Relaxed structures from a DFT study of these cases:
- a 2-atom W cluster on β-Si3N4(0001) with 6.0 Si-H and 6.0 NH per nm²
- a single W adatom on β-Si3N4(0001) with 6.0 Si-H and 6.0 NH per nm²
- a 3-atom W cluster on β-Si3N4(0001) with 6.0 Si-H and 6.0 NH per nm²

They can include metastable forms and reference structures, such as a clean host or a free molecule. Learned potentials proposed many of the starting structures, and made any amorphous part.

A slab (H36N60Si45W), relaxed in r2SCAN+rVV10 with the first 60 atoms held:
142
Lattice="13.1581 0 0 -6.5791 11.3953 0 0 0 26.7" pbc="T T F"
H 10.907 0.976 2
H 6.859 1.36 2
H 1.971 1.461 2
H 4.328 4.775 2
H 0.28 5.159 2
H 8.55 5.26 2
H -2.251 8.573 2
H 6.859 8.957 2
H 1.971 9.058 2
H 4.547 1.866 2.36
H -0.658 2.726 2.36
H 9.269 3.005 2.36
H -2.032 5.664 2.36
H 5.922 6.525 2.36
H 2.69 6.803 2.36
H 4.547 9.463 2.36
H -0.657 10.323 2.36
H -3.889 10.601 2.36
N 8.772 0 3.197
Si 10.487 0.212 3.197
Si 7.731 1.379 3.197
Si 1.52 2.207 3.197
N -0.204 2.392 3.197
N 4.609 2.426 3.197
N 8.752 2.779 3.197
N 2.193 3.798 3.197
Si 3.908 4.011 3.197
Si 1.152 5.177 3.197
Si 8.099 6.006 3.197
N -1.97 6.225 3.197
N 6.376 6.19 3.197
N 2.173 6.577 3.197
N -4.386 7.597 3.197
Si -2.672 7.809 3.197
Si 7.731 8.975 3.197
Si 1.52 9.804 3.197
N -0.204 9.989 3.197
N 4.609 10.023 3.197
N -4.406 10.375 3.197
N 4.386 0 4.649
N 10.985 1.02 4.649
N 1.97 1.372 4.649
N 6.782 1.406 4.649
Si 5.059 1.591 4.649
Si -1.152 2.42 4.649
Si 9.251 3.586 4.649
N -2.193 3.798 4.649
N 4.406 4.818 4.649
N 0.203 5.205 4.649
N 8.549 5.171 4.649
Si -1.52 5.39 4.649
Si 5.427 6.218 4.649
Si 2.672 7.384 4.649
N 4.386 7.597 4.649
N -2.173 8.617 4.649
N 1.97 8.969 4.649
N 6.782 9.003 4.649
Si 5.059 9.188 4.649
Si -1.152 10.017 4.649
Si -3.908 11.183 4.649
Si 10.488 0.212 6.099
Si 7.749 1.383 6.099
Si 1.513 2.202 6.099
N -0.213 2.377 6.106
N 4.602 2.404 6.1
N 8.778 2.782 6.094
N 2.186 3.793 6.108
Si 3.895 3.992 6.083
Si 1.163 5.188 6.098
Si 8.086 6.019 6.097
N -1.944 6.207 6.115
N 6.357 6.207 6.094
N 2.175 6.603 6.113
N -4.385 7.6 6.108
Si -2.667 7.789 6.099
Si 7.732 8.976 6.098
Si 1.503 9.811 6.098
N -0.228 9.975 6.113
N 4.628 10.026 6.104
N -4.416 10.39 6.103
N 2.197 11.393 6.109
N 10.944 1.049 7.545
N 2.013 1.389 7.545
N 6.799 1.4 7.521
Si 5.096 1.527 7.519
Si 9.269 3.635 7.522
N 4.369 4.833 7.504
N 8.537 5.184 7.515
Si 5.38 6.234 7.522
N 6.781 8.951 7.542
Si -1.141 2.407 7.577
N 0.25 5.174 7.557
Si -1.468 5.39 7.586
Si 2.644 7.432 7.579
N -2.214 8.583 7.558
N 1.968 9.02 7.555
Si 5.068 9.213 7.575
Si -1.173 9.961 7.583
Si -3.929 11.17 7.576
N -2.17 3.801 7.679
N 4.368 7.627 7.666
N -2.205 11.359 7.67
N -0.087 2.408 8.947
N 8.639 2.872 8.944
N 6.341 6.078 8.94
N 4.558 10.123 8.949
N -4.46 10.269 8.948
Si 10.423 0.294 9.02
Si 1.621 2.216 9.018
N 4.711 2.42 8.954
Si 4.052 4.012 8.992
Si 1.197 5.134 9.022
N -1.956 6.264 8.977
N 2.142 6.56 8.969
Si -2.729 7.793 9.029
Si 7.694 8.867 9.018
Si 1.542 9.859 9.025
N -0.168 9.959 8.972
Si 7.578 1.462 9.134
Si 8.091 5.819 9.121
N 8.712 0.086 9.198
N 2.327 3.808 9.191
N 8.727 7.485 9.202
H 4.514 1.822 9.748
H 9.236 3.022 9.749
H -0.547 2.704 9.799
W 6.606 3.77 9.764
H -2.042 5.686 9.805
H 5.934 6.519 9.757
H 2.544 6.891 9.835
H 4.53 9.575 9.8
H -0.635 10.267 9.815
H -3.951 10.498 9.793
H 10.928 1.096 10.158
H 2.055 1.39 10.168
H 0.291 5.115 10.19
H -2.272 8.605 10.179
H 6.748 8.908 10.157
H 2.01 9.053 10.177
H 4.767 4.527 10.309
H 6.24 3.014 11.218
H 6.945 4.575 11.202

A slab (H36N60Si45W), relaxed in r2SCAN+rVV10 with the first 60 atoms held:
142
Lattice="13.1581 0 0 -6.5791 11.3953 0 0 0 26.7" pbc="T T F"
H 10.907 0.976 2
H 6.859 1.36 2
H 1.971 1.461 2
H 4.328 4.775 2
H 0.28 5.159 2
H 8.55 5.26 2
H -2.251 8.573 2
H 6.859 8.957 2
H 1.971 9.058 2
H 4.547 1.866 2.36
H -0.658 2.726 2.36
H 9.269 3.005 2.36
H -2.032 5.664 2.36
H 5.922 6.525 2.36
H 2.69 6.803 2.36
H 4.547 9.463 2.36
H -0.657 10.323 2.36
H -3.889 10.601 2.36
N 8.772 0 3.197
Si 10.487 0.212 3.197
Si 7.731 1.379 3.197
Si 1.52 2.207 3.197
N -0.204 2.392 3.197
N 4.609 2.426 3.197
N 8.752 2.779 3.197
N 2.193 3.798 3.197
Si 3.908 4.011 3.197
Si 1.152 5.177 3.197
Si 8.099 6.006 3.197
N -1.97 6.225 3.197
N 6.376 6.19 3.197
N 2.173 6.577 3.197
N -4.386 7.597 3.197
Si -2.672 7.809 3.197
Si 7.731 8.975 3.197
Si 1.52 9.804 3.197
N -0.204 9.989 3.197
N 4.609 10.023 3.197
N -4.406 10.375 3.197
N 4.386 0 4.649
N 10.985 1.02 4.649
N 1.97 1.372 4.649
N 6.782 1.406 4.649
Si 5.059 1.591 4.649
Si -1.152 2.42 4.649
Si 9.251 3.586 4.649
N -2.193 3.798 4.649
N 4.406 4.818 4.649
N 0.203 5.205 4.649
N 8.549 5.171 4.649
Si -1.52 5.39 4.649
Si 5.427 6.218 4.649
Si 2.672 7.384 4.649
N 4.386 7.597 4.649
N -2.173 8.617 4.649
N 1.97 8.969 4.649
N 6.782 9.003 4.649
Si 5.059 9.188 4.649
Si -1.152 10.017 4.649
Si -3.908 11.183 4.649
N 8.773 0.005 6.109
Si 10.489 0.195 6.098
Si 7.73 1.38 6.099
Si 1.504 2.212 6.098
N -0.227 2.381 6.113
N 4.627 2.425 6.105
N 8.74 2.794 6.103
N 2.201 3.795 6.111
Si 3.915 4.008 6.098
Si 1.174 5.175 6.082
Si 8.097 6.007 6.098
N -1.975 6.201 6.094
N 6.368 6.175 6.103
N 2.196 6.582 6.1
N 8.768 7.597 6.108
Si -2.677 7.792 6.097
Si 7.746 8.989 6.099
Si 1.506 9.818 6.099
N -0.22 10.009 6.094
N 4.634 10.009 6.113
N -4.404 10.407 6.114
N 6.778 1.356 7.544
N 4.369 4.847 7.544
N 0.21 5.166 7.505
N 8.595 5.196 7.542
Si -1.509 5.342 7.523
Si 2.709 7.448 7.518
N -2.181 8.602 7.515
N 1.968 8.987 7.52
Si -1.204 10.008 7.522
N 10.941 0.994 7.555
N 1.973 1.429 7.557
Si 5.064 1.608 7.577
Si -1.18 2.374 7.579
Si 9.224 3.581 7.575
Si 5.449 6.206 7.576
N 6.832 8.986 7.558
Si 5.118 9.197 7.583
Si -3.934 11.227 7.585
N 4.372 0.019 7.679
N 10.948 3.769 7.668
N 4.423 7.604 7.671
N 4.538 2.52 8.947
N 8.691 2.685 8.949
N 6.494 6.196 8.948
N -1.853 6.254 8.941
N -0.228 9.843 8.944
Si 10.428 0.205 9.025
Si 7.692 1.283 9.019
Si 1.534 2.268 9.022
N -0.173 2.374 8.969
Si 3.85 4.094 9.018
Si 1.078 5.301 8.995
Si 8.21 6.029 9.017
N 2.126 6.669 8.954
Si 7.772 8.935 9.029
N 4.616 10.069 8.971
N -4.447 10.368 8.977
Si -2.507 7.897 9.121
Si 1.524 9.63 9.132
N 2.119 3.909 9.19
N -4.269 7.614 9.201
N 2.148 11.3 9.198
H 2.743 6.797 9.748
H -0.654 10.286 9.749
H 4.515 1.974 9.8
H -0.66 2.555 9.836
H 9.18 2.935 9.799
H -2.031 5.679 9.758
H 6.042 6.527 9.791
W 0.012 7.636 9.765
H 4.58 9.509 9.814
H -3.904 10.582 9.805
H 10.891 1.012 10.177
H 6.744 1.318 10.158
H 2.003 1.492 10.189
H 4.347 4.884 10.168
H 8.65 5.189 10.156
H 6.84 8.924 10.179
H 0.28 5.659 10.316
H -0.854 7.522 11.204
H 0.857 7.717 11.215

A slab (H36N60Si45W), relaxed in PBEsol with the first 60 atoms held:
142
Lattice="13.1581 0 0 -6.5791 11.3953 0 0 0 26.7" pbc="T T F"
H 10.907 0.976 2
H 6.859 1.36 2
H 1.971 1.461 2
H 4.328 4.775 2
H 0.28 5.159 2
H 8.55 5.26 2
H -2.251 8.573 2
H 6.859 8.957 2
H 1.971 9.058 2
H 4.547 1.866 2.36
H -0.658 2.726 2.36
H 9.269 3.005 2.36
H -2.032 5.664 2.36
H 5.922 6.525 2.36
H 2.69 6.803 2.36
H 4.547 9.463 2.36
H -0.657 10.323 2.36
H -3.889 10.601 2.36
N 8.772 0 3.197
Si 10.487 0.212 3.197
Si 7.731 1.379 3.197
Si 1.52 2.207 3.197
N -0.204 2.392 3.197
N 4.609 2.426 3.197
N 8.752 2.779 3.197
N 2.193 3.798 3.197
Si 3.908 4.011 3.197
Si 1.152 5.177 3.197
Si 8.099 6.006 3.197
N -1.97 6.225 3.197
N 6.376 6.19 3.197
N 2.173 6.577 3.197
N -4.386 7.597 3.197
Si -2.672 7.809 3.197
Si 7.731 8.975 3.197
Si 1.52 9.804 3.197
N -0.204 9.989 3.197
N 4.609 10.023 3.197
N -4.406 10.375 3.197
N 4.386 0 4.649
N 10.985 1.02 4.649
N 1.97 1.372 4.649
N 6.782 1.406 4.649
Si 5.059 1.591 4.649
Si -1.152 2.42 4.649
Si 9.251 3.586 4.649
N -2.193 3.798 4.649
N 4.406 4.818 4.649
N 0.203 5.205 4.649
N 8.549 5.171 4.649
Si -1.52 5.39 4.649
Si 5.427 6.218 4.649
Si 2.672 7.384 4.649
N 4.386 7.597 4.649
N -2.173 8.617 4.649
N 1.97 8.969 4.649
N 6.782 9.003 4.649
Si 5.059 9.188 4.649
Si -1.152 10.017 4.649
Si -3.908 11.183 4.649
Si 10.49 0.216 6.106
Si 7.745 1.377 6.103
Si 1.52 2.203 6.106
N -0.211 2.377 6.11
N 4.598 2.406 6.096
N 8.776 2.779 6.095
N 2.186 3.797 6.12
Si 3.899 3.999 6.103
Si 1.159 5.187 6.106
Si 8.093 6.019 6.103
N -1.95 6.21 6.119
N 6.364 6.211 6.095
N 2.177 6.601 6.12
N -4.384 7.604 6.12
Si -2.666 7.798 6.106
Si 7.727 8.977 6.106
Si 1.508 9.806 6.106
N -0.226 9.979 6.119
N 4.627 10.025 6.11
N -4.416 10.39 6.111
N 2.198 11.391 6.119
N 6.794 1.391 7.531
Si 5.083 1.551 7.524
Si 9.273 3.627 7.523
N 4.387 4.817 7.531
N 8.557 5.189 7.531
Si 5.381 6.218 7.523
N 10.944 1.054 7.554
N 2.019 1.392 7.555
Si -1.129 2.412 7.589
N 0.24 5.18 7.567
Si -1.479 5.398 7.597
Si 2.646 7.417 7.597
N -2.211 8.596 7.567
N 1.974 9.014 7.566
N 6.775 8.951 7.555
Si 5.057 9.213 7.589
Si -1.164 9.978 7.597
Si -3.927 11.169 7.59
N -2.168 3.8 7.698
N 4.374 7.619 7.696
N -2.205 11.373 7.698
N 4.754 2.499 8.938
N 8.617 2.87 8.937
N 6.365 6.028 8.938
Si 10.424 0.307 9.037
Si 1.632 2.216 9.037
N -0.085 2.402 8.97
Si 1.175 5.126 9.044
N -1.972 6.271 8.995
N 2.134 6.553 8.993
Si -2.729 7.816 9.044
Si 7.682 8.875 9.038
Si 1.556 9.852 9.043
N -0.161 9.966 8.995
N 4.546 10.124 8.97
N -4.458 10.27 8.97
Si 7.569 1.453 9.134
Si 4.051 4.117 9.134
Si 8.117 5.829 9.134
N 8.709 0.093 9.234
N 2.304 3.809 9.234
N 8.724 7.496 9.236
H 4.622 1.912 9.766
H -0.55 2.72 9.822
H 9.186 3.055 9.768
W 6.576 3.799 9.814
H -2.013 5.7 9.841
H 5.923 6.441 9.764
H 4.502 9.561 9.822
H -0.638 10.262 9.847
H -3.943 10.508 9.821
H 2.604 6.84 9.854
H 10.941 1.126 10.176
H 2.082 1.361 10.178
H 0.231 5.128 10.201
H -2.257 8.637 10.199
H 6.715 8.914 10.177
H 2.029 9.032 10.198
H 7.463 3.293 11.15
H 5.705 3.278 11.154
H 6.565 4.814 11.156

A slab (H36N60Si45W), relaxed in rev-vdW-DF2 with the first 60 atoms held:
142
Lattice="13.1581 0 0 -6.5791 11.3953 0 0 0 26.7" pbc="T T F"
H 10.907 0.976 2
H 6.859 1.36 2
H 1.971 1.461 2
H 4.328 4.775 2
H 0.28 5.159 2
H 8.55 5.26 2
H -2.251 8.573 2
H 6.859 8.957 2
H 1.971 9.058 2
H 4.547 1.866 2.36
H -0.658 2.726 2.36
H 9.269 3.005 2.36
H -2.032 5.664 2.36
H 5.922 6.525 2.36
H 2.69 6.803 2.36
H 4.547 9.463 2.36
H -0.657 10.323 2.36
H -3.889 10.601 2.36
N 8.772 0 3.197
Si 10.487 0.212 3.197
Si 7.731 1.379 3.197
Si 1.52 2.207 3.197
N -0.204 2.392 3.197
N 4.609 2.426 3.197
N 8.752 2.779 3.197
N 2.193 3.798 3.197
Si 3.908 4.011 3.197
Si 1.152 5.177 3.197
Si 8.099 6.006 3.197
N -1.97 6.225 3.197
N 6.376 6.19 3.197
N 2.173 6.577 3.197
N -4.386 7.597 3.197
Si -2.672 7.809 3.197
Si 7.731 8.975 3.197
Si 1.52 9.804 3.197
N -0.204 9.989 3.197
N 4.609 10.023 3.197
N -4.406 10.375 3.197
N 4.386 0 4.649
N 10.985 1.02 4.649
N 1.97 1.372 4.649
N 6.782 1.406 4.649
Si 5.059 1.591 4.649
Si -1.152 2.42 4.649
Si 9.251 3.586 4.649
N -2.193 3.798 4.649
N 4.406 4.818 4.649
N 0.203 5.205 4.649
N 8.549 5.171 4.649
Si -1.52 5.39 4.649
Si 5.427 6.218 4.649
Si 2.672 7.384 4.649
N 4.386 7.597 4.649
N -2.173 8.617 4.649
N 1.97 8.969 4.649
N 6.782 9.003 4.649
Si 5.059 9.188 4.649
Si -1.152 10.017 4.649
Si -3.908 11.183 4.649
Si 10.491 0.215 6.112
Si 7.742 1.38 6.111
Si 1.52 2.203 6.112
N -0.213 2.376 6.116
N 4.601 2.404 6.101
N 8.775 2.782 6.101
N 2.187 3.798 6.125
Si 3.903 3.999 6.111
Si 1.158 5.189 6.113
Si 8.091 6.016 6.111
N -1.948 6.209 6.124
N 6.361 6.209 6.101
N 2.178 6.604 6.125
N -4.384 7.603 6.124
Si -2.665 7.798 6.113
Si 7.726 8.978 6.112
Si 1.507 9.804 6.113
N -0.228 9.979 6.125
N 4.628 10.023 6.116
N -4.416 10.393 6.116
N 2.197 11.391 6.125
N 6.797 1.396 7.546
Si 5.085 1.553 7.535
Si 9.27 3.627 7.534
N 4.391 4.81 7.547
N 8.551 5.189 7.546
Si 5.383 6.214 7.535
N 10.942 1.048 7.569
N 2.014 1.396 7.569
Si -1.132 2.406 7.599
N 0.244 5.184 7.581
Si -1.477 5.397 7.606
Si 2.645 7.418 7.606
N -2.211 8.592 7.581
N 1.969 9.015 7.581
N 6.78 8.953 7.569
Si 5.062 9.213 7.599
Si -1.167 9.976 7.606
Si -3.931 11.174 7.599
N -2.17 3.799 7.701
N 4.375 7.618 7.702
N -2.206 11.374 7.7
N -0.096 2.393 8.988
N 4.744 2.491 8.956
N 8.627 2.864 8.955
N 6.365 6.038 8.958
N -1.968 6.267 9.011
N 2.137 6.559 9.011
N -0.169 9.966 9.011
N 4.557 10.119 8.988
N -4.462 10.284 8.989
Si 10.431 0.301 9.06
Si 1.622 2.213 9.06
Si 1.171 5.135 9.068
Si -2.719 7.815 9.068
Si 7.683 8.885 9.06
Si 1.548 9.844 9.068
N 8.713 0.084 9.249
Si 7.574 1.447 9.155
N 2.293 3.809 9.249
Si 4.043 4.113 9.157
Si 8.12 5.837 9.156
N 8.73 7.505 9.246
H 4.598 1.896 9.775
H -0.567 2.698 9.842
H 9.211 3.04 9.776
H 5.924 6.465 9.776
H 4.524 9.557 9.841
H -3.961 10.537 9.842
W 6.576 3.796 9.87
H -1.993 5.699 9.86
H 2.631 6.829 9.863
H -0.648 10.264 9.861
H 10.937 1.114 10.202
H 2.074 1.37 10.203
H 0.235 5.137 10.225
H -2.251 8.627 10.223
H 6.726 8.915 10.201
H 2.017 9.033 10.224
H 5.713 3.215 11.199
H 7.504 3.313 11.196
H 6.516 4.827 11.207

A slab (H36N60Si45W2), relaxed in r2SCAN+rVV10 with the first 60 atoms held:
143
Lattice="13.1581 0 0 -6.5791 11.3953 0 0 0 26.7" pbc="T T F"
H 10.907 0.976 2
H 6.859 1.36 2
H 1.971 1.461 2
H 4.328 4.775 2
H 0.28 5.159 2
H 8.55 5.26 2
H -2.251 8.573 2
H 6.859 8.957 2
H 1.971 9.058 2
H 4.547 1.866 2.36
H -0.658 2.726 2.36
H 9.269 3.005 2.36
H -2.032 5.664 2.36
H 5.922 6.525 2.36
H 2.69 6.803 2.36
H 4.547 9.463 2.36
H -0.657 10.323 2.36
H -3.889 10.601 2.36
N 8.772 0 3.197
Si 10.487 0.212 3.197
Si 7.731 1.379 3.197
Si 1.52 2.207 3.197
N -0.204 2.392 3.197
N 4.609 2.426 3.197
N 8.752 2.779 3.197
N 2.193 3.798 3.197
Si 3.908 4.011 3.197
Si 1.152 5.177 3.197
Si 8.099 6.006 3.197
N -1.97 6.225 3.197
N 6.376 6.19 3.197
N 2.173 6.577 3.197
N -4.386 7.597 3.197
Si -2.672 7.809 3.197
Si 7.731 8.975 3.197
Si 1.52 9.804 3.197
N -0.204 9.989 3.197
N 4.609 10.023 3.197
N -4.406 10.375 3.197
N 4.386 0 4.649
N 10.985 1.02 4.649
N 1.97 1.372 4.649
N 6.782 1.406 4.649
Si 5.059 1.591 4.649
Si -1.152 2.42 4.649
Si 9.251 3.586 4.649
N -2.193 3.798 4.649
N 4.406 4.818 4.649
N 0.203 5.205 4.649
N 8.549 5.171 4.649
Si -1.52 5.39 4.649
Si 5.427 6.218 4.649
Si 2.672 7.384 4.649
N 4.386 7.597 4.649
N -2.173 8.617 4.649
N 1.97 8.969 4.649
N 6.782 9.003 4.649
Si 5.059 9.188 4.649
Si -1.152 10.017 4.649
Si -3.908 11.183 4.649
Si 10.495 0.197 6.092
Si 7.745 1.383 6.09
Si 1.499 2.206 6.104
N -0.228 2.402 6.1
N 4.626 2.417 6.102
N 8.751 2.794 6.104
N 2.191 3.792 6.112
Si 3.905 3.998 6.098
Si 1.155 5.175 6.097
Si 8.075 6.012 6.098
N -1.965 6.219 6.099
N 6.347 6.196 6.114
N 2.18 6.584 6.1
N 8.763 7.597 6.115
Si -2.679 7.799 6.09
Si 7.745 8.994 6.104
Si 1.518 9.799 6.096
N -0.208 9.972 6.1
N 4.613 10.001 6.114
N -4.368 10.376 6.094
N 2.2 11.389 6.116
N 10.983 1.01 7.539
N 1.933 1.355 7.526
N 6.81 1.379 7.532
N 4.373 4.799 7.55
N 0.203 5.17 7.528
N 8.529 5.204 7.55
N -2.207 8.617 7.536
N 1.985 8.97 7.547
Si -3.877 11.233 7.525
N 4.42 0.007 7.634
Si 5.099 1.598 7.561
Si -1.179 2.443 7.555
Si 9.217 3.621 7.567
N 10.928 3.815 7.636
Si -1.508 5.387 7.559
Si 5.404 6.183 7.587
Si 2.653 7.362 7.579
N 6.819 9.067 7.559
Si 5.11 9.171 7.563
Si -1.159 9.992 7.55
N 4.381 7.599 7.703
N -0.201 2.492 8.93
N -2.006 6.275 8.946
N 2.123 6.451 8.938
Si 10.451 0.279 8.995
Si 7.704 1.347 9.009
N 4.636 2.468 8.959
N 8.715 2.728 8.953
Si 3.858 3.998 9.019
Si 1.11 5.035 9.012
Si 8.118 6.04 9.02
N 6.413 6.173 8.972
Si -2.706 7.829 9.004
Si 1.526 9.777 9.002
N -0.167 9.953 8.957
N 4.609 10.051 9.045
N -4.23 10.354 8.996
Si 1.468 2.026 9.116
Si 7.668 9.054 9.128
N 2.173 3.678 9.182
N 8.739 7.651 9.178
N 2.19 11.37 9.153
H -3.332 10.063 9.377
H 3.963 9.407 9.511
H 4.476 1.873 9.763
H -0.698 2.52 9.811
H 9.135 3.045 9.816
H -2.012 5.727 9.797
H 5.96 6.53 9.803
H 2.659 6.641 9.776
H -0.617 10.304 9.792
H 10.951 1.009 10.186
H 6.803 1.347 10.18
H 4.329 4.808 10.168
H 0.195 5.125 10.168
H 8.581 5.232 10.172
H -2.215 8.632 10.154
H 2.013 8.978 10.158
W 6.166 10.107 10.715
W -5.172 11.383 10.745
H 0.974 1.321 11.794
H -5.815 10.148 12.117

A slab (H36N60Si45W2), relaxed in PBEsol with the first 60 atoms held:
143
Lattice="13.1581 0 0 -6.5791 11.3953 0 0 0 26.7" pbc="T T F"
H 10.907 0.976 2
H 6.859 1.36 2
H 1.971 1.461 2
H 4.328 4.775 2
H 0.28 5.159 2
H 8.55 5.26 2
H -2.251 8.573 2
H 6.859 8.957 2
H 1.971 9.058 2
H 4.547 1.866 2.36
H -0.658 2.726 2.36
H 9.269 3.005 2.36
H -2.032 5.664 2.36
H 5.922 6.525 2.36
H 2.69 6.803 2.36
H 4.547 9.463 2.36
H -0.657 10.323 2.36
H -3.889 10.601 2.36
N 8.772 0 3.197
Si 10.487 0.212 3.197
Si 7.731 1.379 3.197
Si 1.52 2.207 3.197
N -0.204 2.392 3.197
N 4.609 2.426 3.197
N 8.752 2.779 3.197
N 2.193 3.798 3.197
Si 3.908 4.011 3.197
Si 1.152 5.177 3.197
Si 8.099 6.006 3.197
N -1.97 6.225 3.197
N 6.376 6.19 3.197
N 2.173 6.577 3.197
N -4.386 7.597 3.197
Si -2.672 7.809 3.197
Si 7.731 8.975 3.197
Si 1.52 9.804 3.197
N -0.204 9.989 3.197
N 4.609 10.023 3.197
N -4.406 10.375 3.197
N 4.386 0 4.649
N 10.985 1.02 4.649
N 1.97 1.372 4.649
N 6.782 1.406 4.649
Si 5.059 1.591 4.649
Si -1.152 2.42 4.649
Si 9.251 3.586 4.649
N -2.193 3.798 4.649
N 4.406 4.818 4.649
N 0.203 5.205 4.649
N 8.549 5.171 4.649
Si -1.52 5.39 4.649
Si 5.427 6.218 4.649
Si 2.672 7.384 4.649
N 4.386 7.597 4.649
N -2.173 8.617 4.649
N 1.97 8.969 4.649
N 6.782 9.003 4.649
Si 5.059 9.188 4.649
Si -1.152 10.017 4.649
Si -3.908 11.183 4.649
Si 10.497 0.203 6.101
Si 7.74 1.378 6.096
Si 1.505 2.204 6.111
N -0.224 2.408 6.104
N 4.624 2.417 6.107
N 8.75 2.791 6.109
N 2.192 3.792 6.125
Si 3.907 4.003 6.105
Si 1.15 5.173 6.105
Si 8.078 6.009 6.104
N -1.967 6.223 6.104
N 6.347 6.199 6.12
N 2.182 6.58 6.104
N 8.762 7.595 6.124
Si -2.681 7.806 6.096
Si 7.739 8.989 6.113
Si 1.524 9.794 6.104
N -0.205 9.973 6.106
N 4.61 10.002 6.119
N -4.367 10.37 6.101
N 2.201 11.388 6.131
N 10.991 1.019 7.55
N 1.932 1.351 7.537
N 6.806 1.377 7.544
N 0.195 5.17 7.538
N -2.207 8.624 7.546
Si -3.879 11.224 7.539
Si 5.091 1.604 7.576
Si -1.172 2.457 7.564
Si 9.213 3.611 7.578
N 10.922 3.82 7.647
N 4.38 4.8 7.561
N 8.524 5.198 7.561
Si -1.519 5.396 7.571
Si 5.413 6.187 7.602
Si 2.654 7.344 7.595
N 1.988 8.961 7.558
N 6.816 9.064 7.572
Si 5.105 9.176 7.576
Si -1.149 9.997 7.564
N 4.42 0.006 7.657
N 4.381 7.598 7.727
Si 10.458 0.295 9.015
Si 7.696 1.338 9.028
N -0.201 2.521 8.953
N 4.636 2.47 8.985
N 8.72 2.718 8.973
Si 3.855 4.008 9.037
Si 1.093 5.012 9.032
Si 8.128 6.039 9.038
N 6.416 6.177 8.999
N -2.015 6.281 8.968
N 2.127 6.426 8.956
Si -2.712 7.844 9.019
Si 1.54 9.768 9.019
N -0.158 9.954 8.981
N -4.234 10.357 9.032
Si 1.462 2.01 9.133
N 4.62 10.061 9.067
N 2.171 3.661 9.216
N 8.733 7.658 9.206
Si 7.643 9.056 9.16
N 2.195 11.367 9.188
H -3.317 10.048 9.394
H 3.958 9.414 9.533
H 4.422 1.853 9.773
H -0.716 2.432 9.832
H 9.131 3.057 9.844
H -2.033 5.718 9.82
H 2.693 6.596 9.79
H 5.966 6.585 9.821
H -0.607 10.345 9.811
H 10.98 1.026 10.216
H 6.776 1.343 10.2
H 4.333 4.837 10.186
H 0.163 5.125 10.191
H 8.604 5.212 10.189
H -2.209 8.674 10.166
H 2.047 8.946 10.17
W 6.163 10.148 10.719
W -5.185 11.368 10.732
H 0.842 1.374 11.628
H -5.828 10.201 12.139
